Relaxed point defects in SiC (P3m1)

Each is one defect in a periodic cell, named by the atoms that it adds and removes. Nearby atoms may have rearranged, and its site needn't be the most stable one. Unless it was free, the lattice is the bulk crystal's, which may come from another functional.

Cu in place of one Si atom (C90CuSi89, charge -2, atomic moments summing to 0.7 μB), relaxed in r2SCAN:
180
Lattice="9.2341 0 0 4.6171 7.997 0 0 0 25.182" pbc="T T T"
Si 3.073 0.002 0.007
Si 6.166 0.005 0.008
Si 7.694 2.673 0.023
Si 10.772 2.665 0.005
Si 3.084 5.327 -0.002
Si 6.149 5.326 0.007
Si 9.234 5.326 0.007
Si 4.622 7.99 0.028
C 1.628 2.724 1.824
C 7.612 2.754 1.834
C 4.646 7.876 1.837
C 6.169 0.007 1.888
C 4.617 2.665 1.882
C 6.165 5.336 1.889
C 9.235 5.34 1.886
C 12.31 5.332 1.883
C 7.7 7.995 1.886
Si 3.061 1.782 2.506
Si 6.192 1.803 2.505
Cu 9.219 1.767 2.507
Si 7.692 4.429 2.502
Si 10.77 4.431 2.504
Si 4.626 4.451 2.501
Si 6.136 7.114 2.501
Si 9.245 7.117 2.509
Si 12.354 7.124 2.503
C 3.08 1.785 4.411
C 6.167 1.789 4.412
C 4.624 4.449 4.409
C 7.7 4.45 4.413
C 10.779 4.446 4.411
C 6.161 7.113 4.414
C 9.243 7.117 4.412
C 12.325 7.115 4.412
C 9.238 1.781 4.552
Si 3.074 0.005 5.016
Si 6.169 0.008 5.015
Si 9.242 0.032 5.027
Si 4.62 2.667 5.016
Si 7.727 2.659 5.027
Si 10.747 2.654 5.026
Si 6.163 5.337 5.02
Si 9.236 5.328 5.015
Si 12.313 5.336 5.016
C 3.078 0.002 6.925
C 6.157 0.002 6.924
C 1.551 2.674 6.946
C 4.616 2.669 6.926
C 7.681 2.676 6.949
C 3.079 5.331 6.927
C 6.154 5.331 6.929
C 9.235 5.332 6.925
C 4.618 7.981 6.95
Si 1.532 0.889 7.544
Si 4.615 0.889 7.541
Si 7.697 0.89 7.545
Si 9.231 3.549 7.544
Si 7.691 6.218 7.542
Si 10.772 6.218 7.541
Si 3.077 3.554 7.551
Si 6.152 3.554 7.552
Si 4.614 6.217 7.552
C 1.534 0.885 9.457
C 4.612 0.886 9.453
C 7.688 0.885 9.457
C 3.076 3.553 9.461
C 6.146 3.553 9.462
C 9.229 3.552 9.457
C 4.611 6.212 9.462
C 7.689 6.216 9.453
C 10.768 6.217 9.453
Si 3.076 0 10.064
Si 6.154 0 10.064
Si 4.614 2.667 10.069
Si 7.691 2.666 10.064
Si 10.771 2.666 10.064
Si 6.152 5.33 10.069
Si 9.232 5.331 10.064
Si 12.311 5.33 10.069
Si 13.848 7.995 10.064
C 3.079 0.002 11.964
C 6.156 0.002 11.964
C 9.234 0.002 11.964
C 4.617 2.667 11.967
C 7.695 2.668 11.964
C 10.774 2.668 11.964
C 6.157 5.334 11.966
C 9.234 5.334 11.963
C 12.311 5.334 11.967
Si 3.08 1.781 12.59
Si 6.159 1.782 12.59
Si 9.237 1.782 12.589
Si 4.62 4.448 12.59
Si 7.699 4.448 12.589
Si 10.775 4.448 12.59
Si 6.159 7.114 12.59
Si 9.237 7.113 12.59
Si 12.315 7.114 12.59
C 3.085 1.784 14.488
C 6.163 1.784 14.488
C 9.241 1.784 14.487
C 4.624 4.45 14.488
C 10.78 4.45 14.488
C 7.702 4.45 14.488
C 6.163 7.116 14.488
C 9.241 7.115 14.489
C 12.319 7.116 14.488
Si 0.004 0.005 15.111
Si 3.082 0.005 15.113
Si 6.16 0.004 15.113
Si 1.543 2.67 15.111
Si 4.621 2.67 15.112
Si 7.7 2.67 15.111
Si 3.082 5.336 15.112
Si 6.16 5.336 15.112
Si 9.238 5.335 15.112
C 0.002 0.004 16.997
C 3.08 0.003 16.999
C 6.158 0.003 16.999
C 1.541 2.668 16.997
C 4.619 2.668 16.997
C 7.698 2.668 16.997
C 3.08 5.334 16.997
C 6.158 5.334 16.997
C 9.236 5.334 16.998
Si 1.538 0.889 17.629
Si 4.617 0.888 17.629
Si 7.695 0.889 17.629
Si 3.076 3.553 17.627
Si 6.156 3.553 17.627
Si 9.233 3.554 17.629
Si 4.616 6.221 17.627
Si 7.695 6.22 17.629
Si 10.773 6.22 17.629
C 1.535 0.887 19.509
C 4.614 0.886 19.509
C 7.692 0.887 19.508
C 3.073 3.551 19.504
C 6.154 3.551 19.504
C 9.231 3.551 19.508
C 4.614 6.219 19.504
C 7.692 6.218 19.508
C 10.77 6.218 19.508
Si 3.073 1.772 20.15
Si 4.611 4.438 20.14
Si 7.689 4.438 20.149
Si 10.767 4.438 20.149
Si 6.15 7.104 20.15
Si 6.151 1.772 20.151
Si 9.228 1.772 20.154
Si 9.228 7.103 20.152
Si 12.306 7.104 20.151
C 3.07 1.768 22.031
C 6.148 1.768 22.032
C 9.226 1.77 22.035
C 4.608 4.435 22.009
C 7.686 4.436 22.029
C 10.764 4.436 22.03
C 6.148 7.101 22.03
C 9.225 7.1 22.036
C 12.303 7.102 22.032
Si 1.533 0.882 22.678
Si 4.612 0.884 22.675
Si 7.691 0.884 22.683
Si 3.077 3.552 22.662
Si 6.144 3.552 22.663
Si 9.227 3.551 22.676
Si 4.611 6.208 22.664
Si 7.687 6.214 22.676
Si 10.769 6.215 22.675
C 1.538 0.883 24.544
C 4.615 0.884 24.55
C 3.081 3.553 24.523
C 6.145 3.554 24.522
C 9.231 3.555 24.542
C 4.613 6.207 24.522
C 10.77 6.218 24.55
C 7.696 0.888 24.55
C 7.691 6.216 24.55
Si 4.617 2.671 25.178

Cu in place of one Si atom (C90CuSi89, atomic moments summing to 1.9 μB), relaxed in r2SCAN:
180
Lattice="9.2341 0 0 4.6171 7.997 0 0 0 25.182" pbc="T T T"
Si 3.075 0.002 0.002
Si 6.153 0.001 0.001
Si 9.231 0.002 0.001
Si 4.614 2.668 0.001
Si 7.692 2.668 0.001
Si 10.77 2.668 0.002
Si 6.153 5.334 0.001
Si 9.232 5.334 0.003
Si 12.308 5.334 0.002
C 3.078 0.005 1.89
C 6.155 0.004 1.889
C 9.233 0.004 1.889
C 4.616 2.67 1.889
C 7.694 2.67 1.889
C 10.772 2.671 1.89
C 6.155 5.335 1.889
C 9.234 5.336 1.89
C 12.311 5.336 1.89
Si 3.079 1.784 2.519
Si 6.157 1.784 2.519
Si 9.235 1.783 2.519
Si 4.618 4.449 2.519
Si 7.696 4.449 2.519
Si 10.775 4.45 2.52
Si 6.157 7.115 2.518
Si 9.236 7.115 2.52
Si 12.313 7.115 2.519
C 3.082 1.785 4.413
C 6.16 1.785 4.412
C 9.238 1.785 4.412
C 4.621 4.45 4.413
C 7.699 4.45 4.413
C 10.777 4.45 4.414
C 6.16 7.116 4.412
C 9.238 7.116 4.413
C 12.316 7.116 4.413
Si 3.079 0.005 5.034
Si 6.157 0.005 5.035
Si 9.235 0.005 5.034
Si 4.618 2.67 5.035
Si 7.696 2.67 5.035
Si 10.774 2.67 5.035
Si 6.157 5.336 5.034
Si 9.235 5.336 5.035
Si 12.313 5.336 5.035
C 3.076 0.002 6.922
C 6.153 0.002 6.922
C 9.231 0.002 6.921
C 4.615 2.668 6.922
C 7.692 2.668 6.922
C 10.771 2.668 6.922
C 6.153 5.333 6.922
C 9.231 5.333 6.922
C 12.31 5.333 6.922
Si 1.533 0.888 7.552
Si 4.611 0.888 7.553
Si 7.69 0.888 7.552
Si 3.073 3.553 7.553
Si 6.151 3.554 7.553
Si 9.228 3.553 7.553
Si 4.612 6.22 7.552
Si 7.689 6.219 7.552
Si 10.768 6.22 7.552
C 1.529 0.885 9.446
C 4.606 0.885 9.446
C 7.685 0.885 9.446
C 3.068 3.549 9.446
C 9.224 3.55 9.446
C 6.146 3.55 9.447
C 4.607 6.216 9.446
C 7.685 6.216 9.446
C 10.763 6.216 9.446
Si 6.148 0 10.067
Si 4.61 2.665 10.071
Si 7.688 2.665 10.07
Si 10.766 2.664 10.07
Si 6.149 5.33 10.07
Si 9.226 5.33 10.068
Si 12.305 5.329 10.067
Si 7.687 7.996 10.069
Si 13.844 7.996 10.068
C 3.072 0.001 11.956
C 6.151 0.003 11.954
C 9.228 0.001 11.955
C 4.612 2.668 11.959
C 7.69 2.667 11.958
C 10.767 2.667 11.957
C 6.151 5.333 11.958
C 9.227 5.332 11.954
C 12.308 5.332 11.954
Si 3.076 1.781 12.588
Si 6.154 1.781 12.59
Si 9.23 1.78 12.588
Si 4.615 4.447 12.59
Si 7.692 4.446 12.59
Si 10.77 4.448 12.583
Si 6.153 7.111 12.588
Si 9.233 7.111 12.583
Si 12.308 7.111 12.583
C 3.082 1.785 14.482
C 6.158 1.785 14.486
C 9.236 1.785 14.482
C 4.62 4.45 14.486
C 7.697 4.45 14.486
C 10.774 4.456 14.475
C 6.158 7.116 14.482
C 9.241 7.112 14.475
C 12.308 7.112 14.473
Si 3.077 0.007 15.099
Si 6.155 0.004 15.105
Si 9.233 0.004 15.097
Si 4.616 2.671 15.113
Si 7.696 2.67 15.112
Si 10.774 2.669 15.099
Si 6.156 5.338 15.112
Si 9.234 5.336 15.111
Si 12.311 5.336 15.107
C 6.152 0 16.996
C 4.621 2.672 17.004
C 7.693 2.671 17.002
C 10.772 2.777 16.961
C 6.155 5.334 17.002
C 9.232 5.334 16.999
C 12.307 5.333 16.997
C 7.789 7.946 16.96
C 13.754 7.946 16.958
Cu 1.533 0.888 17.633
Si 4.615 0.903 17.636
Si 7.687 0.902 17.636
Si 3.085 3.551 17.635
Si 6.155 3.558 17.629
Si 9.226 3.557 17.629
Si 4.619 6.212 17.635
Si 7.692 6.216 17.629
Si 10.766 6.218 17.627
C 4.613 0.891 19.521
C 7.687 0.891 19.52
C 3.075 3.554 19.52
C 6.15 3.554 19.518
C 9.228 3.555 19.518
C 4.611 6.217 19.519
C 7.69 6.219 19.517
C 10.767 6.22 19.516
C 1.533 0.888 19.641
Si 7.688 4.441 20.149
Si 10.765 4.44 20.148
Si 9.226 7.107 20.148
Si 12.305 7.107 20.147
Si 3.078 1.779 20.155
Si 6.148 1.776 20.153
Si 9.217 1.781 20.154
Si 4.609 4.44 20.152
Si 6.148 7.095 20.154
C 6.144 1.773 22.046
C 4.606 4.438 22.046
C 7.684 4.438 22.043
C 10.761 4.438 22.044
C 9.222 7.104 22.044
C 12.301 7.104 22.044
C 3.071 1.775 22.057
C 9.219 1.776 22.057
C 6.145 7.098 22.057
Si 1.53 0.886 22.67
Si 4.61 0.886 22.671
Si 7.685 0.886 22.671
Si 3.07 3.554 22.672
Si 6.148 3.553 22.669
Si 9.225 3.555 22.671
Si 4.608 6.216 22.671
Si 7.688 6.216 22.671
Si 10.765 6.218 22.667
C 1.533 0.889 24.561
C 4.611 0.888 24.559
C 7.689 0.888 24.559
C 3.072 3.555 24.56
C 6.15 3.554 24.558
C 9.228 3.556 24.559
C 4.61 6.219 24.559
C 7.69 6.219 24.559
C 10.767 6.219 24.556

Cu in place of one Si atom (C90CuSi89, charge +2, atomic moments summing to 0.7 μB), loosely relaxed in r2SCAN:
180
Lattice="9.2341 0 0 4.6171 7.997 0 0 0 25.182" pbc="T T T"
Si 3.076 0.001 -0.002
Si 4.616 2.667 -0.002
Si 10.771 2.667 -0.002
Si 9.235 5.333 -0.001
C 0.006 0.006 1.882
C 3.084 0.006 1.883
C 6.162 0.006 1.881
C 1.545 2.672 1.883
C 4.622 2.671 1.882
C 7.701 2.671 1.882
C 3.085 5.338 1.882
C 6.162 5.337 1.882
C 9.24 5.337 1.883
Si 3.083 1.783 2.515
Si 6.161 1.783 2.515
Si 9.239 1.783 2.514
Si 4.623 4.448 2.515
Si 7.7 4.449 2.514
Si 10.779 4.448 2.515
Si 6.161 7.114 2.514
Si 9.239 7.115 2.514
Si 12.318 7.115 2.514
C 3.092 1.787 4.406
C 6.17 1.787 4.405
C 9.248 1.787 4.405
C 4.631 4.452 4.405
C 7.709 4.452 4.405
C 10.787 4.453 4.406
C 6.17 7.118 4.405
C 9.248 7.119 4.405
C 12.326 7.118 4.406
Si 0.012 0.009 5.03
Si 3.09 0.009 5.03
Si 6.168 0.009 5.03
Si 1.551 2.674 5.03
Si 4.629 2.674 5.031
Si 7.707 2.674 5.03
Si 3.091 5.34 5.03
Si 6.168 5.34 5.03
Si 9.247 5.34 5.03
C 0.006 0.002 6.916
C 3.084 0.002 6.916
C 6.162 0.002 6.916
C 1.545 2.668 6.916
C 4.623 2.668 6.916
C 7.701 2.668 6.916
C 3.084 5.333 6.916
C 6.162 5.333 6.916
C 9.24 5.333 6.916
Si 1.543 0.889 7.546
Si 4.621 0.89 7.548
Si 7.699 0.89 7.547
Si 3.082 3.555 7.547
Si 6.16 3.555 7.548
Si 9.238 3.555 7.546
Si 4.622 6.22 7.547
Si 7.699 6.22 7.547
Si 10.777 6.221 7.547
C 1.536 0.883 9.44
C 4.614 0.883 9.442
C 7.692 0.883 9.442
C 3.075 3.549 9.441
C 6.152 3.549 9.441
C 9.231 3.549 9.44
C 4.614 6.214 9.442
C 7.691 6.214 9.441
C 10.77 6.215 9.442
Si 1.538 2.662 10.057
Si 4.616 2.662 10.061
Si 7.694 2.663 10.06
Si 3.078 5.327 10.058
Si 6.155 5.326 10.061
Si 9.233 5.327 10.058
Si 4.617 7.993 10.058
Si 7.694 7.993 10.059
Si 10.773 7.994 10.059
C 1.538 2.663 11.949
C 4.616 2.662 11.954
C 7.693 2.664 11.952
C 3.079 5.327 11.953
C 6.156 5.326 11.953
C 9.232 5.328 11.95
C 4.617 7.994 11.952
C 7.694 7.994 11.952
C 10.772 7.996 11.954
Si 3.079 1.777 12.573
Si 6.157 1.778 12.579
Si 9.233 1.779 12.569
Si 4.62 4.439 12.579
Si 7.697 4.441 12.579
Si 10.773 4.442 12.568
Si 6.158 7.103 12.571
Si 9.235 7.105 12.571
Si 12.313 7.106 12.568
C 3.083 1.78 14.478
C 6.159 1.781 14.482
C 9.234 1.784 14.472
C 4.622 4.444 14.482
C 7.701 4.445 14.481
C 10.776 4.454 14.473
C 6.16 7.104 14.474
C 9.245 7.106 14.475
C 12.309 7.106 14.472
Si 0.009 0.007 15.061
Si 3.074 0.003 15.074
Si 6.157 0.006 15.091
Si 1.54 2.66 15.075
Si 4.618 2.666 15.101
Si 7.694 2.668 15.099
Si 3.082 5.328 15.093
Si 6.159 5.327 15.1
Si 9.235 5.33 15.103
C 13.758 7.937 16.939
C 4.616 2.667 16.997
C 7.69 2.672 16.994
C 10.755 2.77 16.957
C 6.157 5.325 16.994
C 9.234 5.33 16.994
C 12.302 5.331 16.987
C 7.772 7.924 16.954
C 10.769 7.984 16.986
Cu 1.545 0.892 17.631
Si 4.614 0.914 17.65
Si 7.687 0.923 17.648
Si 3.093 3.543 17.648
Si 6.152 3.553 17.63
Si 9.217 3.562 17.636
Si 4.636 6.193 17.646
Si 7.694 6.196 17.638
Si 10.765 6.211 17.634
C 4.614 0.886 19.521
C 7.691 0.888 19.518
C 3.076 3.555 19.521
C 6.15 3.551 19.515
C 9.226 3.557 19.516
C 4.615 6.216 19.518
C 7.692 6.214 19.517
C 10.771 6.218 19.513
C 1.536 0.887 19.628
Si 3.088 1.784 20.159
Si 6.15 1.777 20.158
Si 9.214 1.79 20.154
Si 4.614 4.438 20.159
Si 7.686 4.438 20.157
Si 10.765 4.441 20.153
Si 6.155 7.082 20.158
Si 9.229 7.101 20.153
Si 12.306 7.104 20.151
C 6.147 1.771 22.042
C 4.607 4.436 22.044
C 7.685 4.437 22.042
C 10.763 4.438 22.04
C 9.226 7.101 22.04
C 12.302 7.102 22.039
C 3.07 1.773 22.054
C 9.223 1.774 22.052
C 6.148 7.1 22.058
Si 1.531 0.885 22.67
Si 4.614 0.881 22.67
Si 7.684 0.882 22.669
Si 3.069 3.556 22.671
Si 6.149 3.551 22.672
Si 9.227 3.556 22.671
Si 4.604 6.213 22.669
Si 7.694 6.213 22.673
Si 10.767 6.216 22.667
C 1.536 0.889 24.554
C 4.614 0.888 24.553
C 7.693 0.888 24.552
C 3.074 3.554 24.554
C 6.153 3.553 24.553
C 9.231 3.554 24.553
C 4.614 6.22 24.553
C 7.693 6.219 24.556
C 10.771 6.22 24.551
Si 6.154 0 25.179
Si 9.233 0.001 25.179
Si 7.694 2.667 25.179
Si 6.155 5.332 25.179
Si 12.31 5.332 25.179

Mg in place of one Si atom (C90MgSi89, charge -2), relaxed in r2SCAN:
180
Lattice="9.2341 0 0 4.6171 7.997 0 0 0 25.182" pbc="T T T"
Si 3.072 0.002 0.009
Si 6.159 0.002 0.007
Si 1.552 2.674 0.021
Si 4.616 2.673 0
Si 7.678 2.674 0.021
Si 3.083 5.327 0
Si 6.149 5.328 0.001
Si 9.233 5.324 0.01
Si 4.616 7.979 0.02
C 1.674 2.744 1.822
C 7.561 2.747 1.822
C 4.62 7.842 1.822
C 3.075 0.004 1.888
C 6.159 0.002 1.888
C 4.62 2.661 1.886
C 6.163 5.336 1.886
C 9.236 5.328 1.888
C 12.308 5.338 1.885
Si 3.072 1.807 2.492
Si 6.171 1.806 2.492
Mg 9.238 1.781 2.531
Si 4.621 4.448 2.5
Si 7.681 4.422 2.491
Si 10.795 4.423 2.49
Si 6.129 7.108 2.492
Si 9.236 7.112 2.503
Si 12.346 7.109 2.491
C 3.08 1.786 4.412
C 6.163 1.786 4.411
C 4.622 4.448 4.412
C 7.699 4.442 4.412
C 10.78 4.442 4.41
C 6.155 7.113 4.413
C 9.239 7.112 4.408
C 12.322 7.113 4.411
C 9.239 1.783 4.615
Si 3.074 0.005 5.011
Si 6.163 0.005 5.01
Si 9.236 0.024 5.043
Si 4.619 2.665 5.018
Si 7.715 2.657 5.044
Si 10.757 2.657 5.044
Si 6.162 5.334 5.018
Si 9.236 5.326 5.011
Si 12.311 5.334 5.018
C 3.079 0.002 6.924
C 6.159 0.002 6.922
C 4.619 2.67 6.931
C 3.083 5.331 6.931
C 6.155 5.332 6.931
C 9.236 5.331 6.923
C 1.556 2.676 6.958
C 7.68 2.677 6.959
C 4.619 7.979 6.959
Si 1.536 0.889 7.549
Si 4.616 0.888 7.54
Si 7.696 0.888 7.55
Si 9.233 3.551 7.549
Si 7.693 6.218 7.541
Si 10.773 6.219 7.54
Si 3.08 3.555 7.556
Si 6.153 3.556 7.557
Si 4.616 6.217 7.557
C 1.538 0.887 9.46
C 4.615 0.889 9.453
C 7.692 0.886 9.461
C 3.081 3.556 9.465
C 6.149 3.556 9.465
C 9.232 3.553 9.461
C 4.615 6.213 9.465
C 7.692 6.218 9.453
C 10.773 6.218 9.453
Si 3.079 0.001 10.066
Si 6.156 0.001 10.065
Si 1.542 2.668 10.067
Si 4.618 2.669 10.073
Si 7.694 2.668 10.068
Si 3.08 5.332 10.073
Si 6.155 5.332 10.073
Si 9.235 5.333 10.065
Si 4.618 7.996 10.067
C 0.002 0.002 11.966
C 3.08 0.002 11.965
C 6.157 0.002 11.964
C 1.541 2.668 11.966
C 4.619 2.667 11.969
C 7.696 2.668 11.967
C 6.159 5.334 11.969
C 9.236 5.334 11.964
C 12.313 5.334 11.969
Si 3.082 1.781 12.591
Si 6.16 1.781 12.591
Si 9.239 1.782 12.589
Si 4.621 4.448 12.592
Si 7.7 4.448 12.59
Si 10.777 4.448 12.591
Si 6.161 7.113 12.59
Si 9.238 7.113 12.589
Si 12.316 7.113 12.591
C 3.083 1.783 14.488
C 6.163 1.783 14.488
C 9.24 1.783 14.486
C 4.623 4.449 14.489
C 7.701 4.449 14.488
C 10.779 4.449 14.488
C 6.162 7.115 14.488
C 9.24 7.115 14.487
C 12.318 7.115 14.488
Si 0.003 0.005 15.11
Si 3.081 0.004 15.111
Si 6.159 0.004 15.111
Si 1.541 2.669 15.111
Si 4.62 2.669 15.111
Si 7.699 2.669 15.111
Si 3.081 5.336 15.111
Si 6.16 5.336 15.11
Si 9.237 5.335 15.111
C 0.002 0.004 16.995
C 3.08 0.003 16.996
C 6.159 0.003 16.996
C 1.54 2.668 16.995
C 4.619 2.668 16.996
C 7.698 2.668 16.995
C 3.08 5.334 16.996
C 6.158 5.334 16.995
C 9.236 5.334 16.996
Si 1.538 0.889 17.628
Si 4.616 0.888 17.627
Si 7.695 0.889 17.627
Si 3.076 3.554 17.625
Si 6.157 3.554 17.625
Si 9.233 3.554 17.627
Si 4.616 6.222 17.625
Si 7.694 6.22 17.626
Si 10.772 6.22 17.626
C 1.536 0.888 19.506
C 4.615 0.887 19.505
C 7.693 0.887 19.506
C 3.074 3.552 19.501
C 6.155 3.552 19.501
C 9.231 3.552 19.506
C 4.615 6.221 19.501
C 7.692 6.219 19.505
C 10.771 6.219 19.504
Si 3.073 1.773 20.148
Si 6.151 1.773 20.147
Si 4.612 4.44 20.136
Si 7.691 4.44 20.148
Si 10.767 4.44 20.147
Si 6.152 7.105 20.148
Si 9.229 7.105 20.148
Si 12.307 7.105 20.147
Si 9.229 1.773 20.152
C 3.07 1.771 22.028
C 6.148 1.771 22.027
C 9.226 1.771 22.033
C 4.609 4.437 22.002
C 7.687 4.437 22.028
C 10.765 4.437 22.027
C 6.149 7.103 22.028
C 9.226 7.103 22.031
C 12.304 7.103 22.027
Si 1.534 0.885 22.68
Si 4.612 0.887 22.673
Si 7.689 0.885 22.68
Si 3.08 3.555 22.66
Si 6.143 3.555 22.66
Si 9.229 3.55 22.679
Si 4.612 6.208 22.66
Si 7.689 6.216 22.673
Si 10.769 6.216 22.673
C 1.535 0.886 24.548
C 4.612 0.886 24.547
C 7.69 0.886 24.546
C 3.084 3.557 24.515
C 6.142 3.558 24.515
C 9.23 3.551 24.547
C 4.613 6.206 24.515
C 7.692 6.217 24.548
C 10.769 6.217 24.547

Mg in place of one Si atom (C90MgSi89, charge -1, atomic moments summing to 0.6 μB), relaxed in r2SCAN:
180
Lattice="9.2341 0 0 4.6171 7.997 0 0 0 25.182" pbc="T T T"
Si 0.022 0.012 0.015
Si 3.056 0.007 0.023
Si 1.534 2.645 0.023
C 4.617 2.667 1.89
C 7.696 2.667 1.89
C 10.774 2.687 1.924
C 6.156 5.334 1.89
C 9.236 5.334 1.894
C 12.311 5.335 1.894
C 7.712 7.989 1.924
C 10.774 7.996 1.894
C 13.839 7.991 1.918
Si 3.079 1.78 2.522
Si 6.16 1.78 2.513
Si 9.239 1.78 2.521
Si 4.62 4.448 2.513
Si 7.699 4.448 2.513
Si 10.776 4.451 2.527
Si 6.16 7.115 2.521
Si 9.241 7.11 2.528
Si 12.314 7.111 2.526
C 3.084 1.783 4.424
C 6.161 1.782 4.416
C 9.238 1.783 4.423
C 4.621 4.449 4.417
C 7.701 4.449 4.417
C 10.778 4.454 4.427
C 6.161 7.113 4.423
C 9.244 7.112 4.428
C 12.314 7.112 4.426
Si 0.001 0.002 5.036
Si 3.082 0.002 5.036
Si 6.159 0.002 5.04
Si 4.619 2.669 5.035
Si 7.697 2.669 5.034
Si 10.775 2.671 5.036
Si 6.158 5.334 5.034
Si 9.237 5.335 5.04
Si 12.313 5.335 5.04
C 0.002 0.003 6.928
C 3.08 0.003 6.929
C 6.158 0.004 6.931
C 1.541 2.669 6.928
C 4.62 2.669 6.928
C 7.696 2.669 6.927
C 3.081 5.334 6.93
C 6.158 5.334 6.927
C 9.235 5.334 6.931
Si 1.539 0.89 7.554
Si 4.616 0.89 7.555
Si 7.695 0.89 7.555
Si 3.078 3.555 7.555
Si 6.156 3.555 7.555
Si 9.233 3.555 7.555
Si 4.617 6.221 7.555
Si 7.694 6.221 7.555
Si 10.773 6.221 7.555
C 1.537 0.889 9.45
C 7.694 0.889 9.45
C 3.076 3.554 9.45
C 9.233 3.554 9.45
C 4.616 6.22 9.45
C 10.772 6.22 9.45
C 4.615 0.889 9.45
C 6.155 3.554 9.45
C 7.693 6.22 9.45
Si 0.002 0.003 10.072
Si 3.079 0.003 10.072
Si 6.157 0.003 10.072
Si 1.54 2.668 10.072
Si 4.618 2.668 10.072
Si 7.697 2.668 10.072
Si 3.079 5.334 10.071
Si 6.157 5.334 10.072
Si 9.235 5.334 10.071
C 0.003 0.004 11.957
C 3.081 0.004 11.957
C 6.159 0.004 11.957
C 1.542 2.669 11.957
C 4.62 2.67 11.958
C 7.698 2.67 11.957
C 3.081 5.335 11.957
C 6.159 5.335 11.957
C 9.237 5.336 11.957
Si 3.084 1.784 12.59
Si 6.162 1.784 12.59
Si 9.239 1.783 12.59
Si 4.622 4.449 12.59
Si 7.701 4.449 12.59
Si 10.779 4.449 12.589
Si 6.162 7.115 12.59
Si 9.239 7.115 12.589
Si 12.318 7.115 12.589
C 3.086 1.786 14.48
C 6.164 1.786 14.479
C 9.242 1.786 14.48
C 4.625 4.452 14.479
C 7.703 4.452 14.479
C 10.781 4.451 14.476
C 6.164 7.117 14.48
C 9.241 7.118 14.477
C 12.322 7.118 14.477
Si 0.007 0.007 15.109
Si 3.083 0.007 15.109
Si 6.162 0.005 15.104
Si 1.544 2.672 15.109
Si 4.623 2.673 15.108
Si 7.7 2.673 15.109
Si 3.082 5.339 15.104
Si 6.162 5.337 15.109
Si 9.241 5.339 15.105
C 0.006 0.006 16.99
C 3.081 0.005 16.99
C 6.16 0.003 16.981
C 1.543 2.67 16.99
C 4.622 2.672 16.99
C 7.699 2.671 16.99
C 6.16 5.336 16.991
C 9.24 5.338 16.981
C 12.315 5.338 16.981
Si 1.541 0.892 17.634
Si 4.622 0.888 17.615
Si 7.695 0.888 17.618
Si 3.078 3.562 17.615
Si 6.159 3.558 17.628
Si 9.236 3.562 17.619
Si 4.615 6.223 17.619
Si 7.7 6.221 17.62
Si 10.774 6.222 17.619
C 1.537 0.888 19.524
C 4.626 0.882 19.489
C 7.69 0.882 19.488
C 3.076 3.568 19.488
C 6.156 3.556 19.513
C 9.235 3.564 19.489
C 4.608 6.22 19.489
C 7.702 6.218 19.49
C 10.773 6.221 19.504
Si 3.095 1.789 20.113
Si 6.157 1.772 20.14
Si 9.209 1.792 20.146
Si 4.612 4.448 20.143
Si 10.767 4.44 20.137
Si 9.228 7.105 20.138
Si 12.311 7.108 20.139
Si 7.697 4.445 20.152
Si 6.155 7.08 20.152
C 6.143 1.77 22.035
C 3.262 1.883 21.952
C 9.07 1.866 21.96
C 4.602 4.436 22.038
C 7.696 4.442 22.045
C 10.759 4.436 22.034
C 6.151 6.925 21.962
C 9.222 7.097 22.034
C 12.302 7.101 22.035
Mg 1.517 0.871 22.663
Si 4.619 0.865 22.677
Si 7.699 0.886 22.659
Si 9.209 3.54 22.655
Si 3.065 3.569 22.674
Si 6.156 3.557 22.658
Si 4.626 6.221 22.654
Si 7.665 6.207 22.652
Si 10.767 6.216 22.659
C 4.61 0.88 24.564
C 7.695 0.882 24.557
C 9.234 3.549 24.558
C 3.068 3.552 24.563
C 6.152 3.552 24.554
C 4.612 6.222 24.556
C 7.691 6.222 24.558
C 10.768 6.217 24.554
C 1.541 0.89 24.736
Si 6.159 -0.001 25.178
Si 4.614 2.665 25.175
Si 7.699 2.664 25.172
Si 3.079 5.334 25.177
Si 6.155 5.337 25.172
Si 9.229 5.329 25.175
